Relaxed point defects in ScHf3C4 (P2/m)

Each is one defect in a periodic cell, named by the atoms that it adds and removes. Nearby atoms may have rearranged, and its site needn't be the most stable one. Unless it was free, the lattice is the bulk crystal's, which may come from another functional.

O in place of one C atom (C63Hf48OSc16), relaxed in r2SCAN:
128
Lattice="5.702 -6.5838 0.0365 5.702 6.5838 0.0365 14.111 0 22.0403" pbc="T T T"
C 6.299 -3.286 0.298
C 0.644 0 0.255
C 6.239 0 0.338
C 6.299 3.286 0.298
Sc 5.265 -1.672 1.732
Sc 2.347 0 1.734
Sc 5.265 1.672 1.732
Sc 8.034 -3.288 1.761
Sc 10.967 -1.639 1.759
Sc 8.015 0 1.757
Sc 10.967 1.639 1.759
Sc 8.034 3.288 1.761
O 4.255 0 2.911
C 7.154 -4.953 2.967
C 9.951 -3.311 3.002
C 7.09 -1.634 2.976
C 9.953 0 2.99
C 7.09 1.634 2.976
C 9.951 3.311 3.002
C 7.154 4.953 2.967
Hf 9.018 -1.64 4.337
Hf 9.018 1.64 4.337
Hf 8.974 -4.888 4.381
Hf 6.139 -3.282 4.35
Hf 6.201 0 4.378
Hf 11.854 0 4.382
Hf 6.139 3.282 4.35
Hf 8.974 4.888 4.381
C 5.194 -1.638 5.626
C 5.194 1.638 5.626
C 8.046 -3.302 5.66
C 10.895 -1.644 5.676
C 8.03 0 5.661
C 13.759 0 5.686
C 10.895 1.644 5.676
C 8.046 3.302 5.66
Hf 9.932 -3.286 7.041
Hf 7.088 -1.646 7.02
Hf 9.935 0 7.032
Hf 7.088 1.646 7.02
Hf 9.932 3.286 7.041
Hf 12.782 -1.648 7.058
Hf 15.633 0 7.064
Hf 12.782 1.648 7.058
C 8.975 -1.648 8.345
C 6.125 0 8.335
C 8.975 1.648 8.345
C 11.825 -3.292 8.365
C 14.678 -1.646 8.386
C 11.829 0 8.367
C 14.678 1.646 8.386
C 11.825 3.292 8.365
Hf 10.866 -4.939 9.706
Hf 13.718 -3.291 9.73
Hf 10.866 -1.644 9.711
Hf 8.013 0 9.691
Hf 13.718 0 9.726
Hf 10.866 1.644 9.711
Hf 13.718 3.291 9.73
Hf 10.866 4.939 9.706
C 9.907 -3.291 11.035
C 9.908 0 11.032
C 9.907 3.291 11.035
C 12.759 -4.938 11.053
C 12.757 -1.647 11.053
C 15.609 0 11.072
C 12.757 1.647 11.053
C 12.759 4.938 11.053
Hf 14.648 -4.938 12.406
Hf 11.799 -3.292 12.384
Hf 14.65 -1.645 12.404
Hf 11.8 0 12.386
Hf 17.501 0 12.421
Hf 14.65 1.645 12.404
Hf 11.799 3.292 12.384
Hf 14.648 4.938 12.406
C 13.691 -3.292 13.736
C 10.838 -1.645 13.721
C 13.69 0 13.735
C 10.838 1.645 13.721
C 13.691 3.292 13.736
C 16.54 -1.646 13.757
C 19.394 0 13.772
C 16.54 1.646 13.757
Hf 9.882 0 15.046
Hf 15.584 -3.292 15.081
Hf 12.728 -1.647 15.064
Hf 18.43 -1.646 15.102
Hf 15.584 0 15.081
Hf 12.728 1.647 15.064
Hf 18.43 1.646 15.102
Hf 15.584 3.292 15.081
C 17.476 -3.292 16.44
C 14.619 -1.647 16.427
C 11.773 0 16.404
C 17.476 0 16.44
C 14.619 1.647 16.427
C 17.476 3.292 16.44
C 20.321 -1.645 16.466
C 20.321 1.645 16.466
Hf 13.667 0 17.731
Hf 16.509 -4.938 17.775
Hf 19.368 -3.289 17.77
Hf 16.507 -1.647 17.772
Hf 19.367 0 17.772
Hf 16.507 1.647 17.772
Hf 19.368 3.289 17.77
Hf 16.509 4.938 17.775
C 18.401 -4.937 19.138
C 15.56 -3.295 19.117
C 18.397 -1.645 19.142
C 15.559 0 19.112
C 18.397 1.645 19.142
C 15.56 3.295 19.117
C 18.401 4.937 19.138
C 21.264 0 19.165
Sc 17.482 -3.293 20.338
Sc 14.56 -1.653 20.341
Sc 17.469 0 20.339
Sc 14.56 1.653 20.341
Sc 17.482 3.293 20.338
Sc 20.258 -1.639 20.389
Sc 23.2 0 20.378
Sc 20.258 1.639 20.389
C 19.195 -3.289 21.841
C 19.195 3.289 21.841
C 19.133 0 21.875
C 24.945 0 21.869
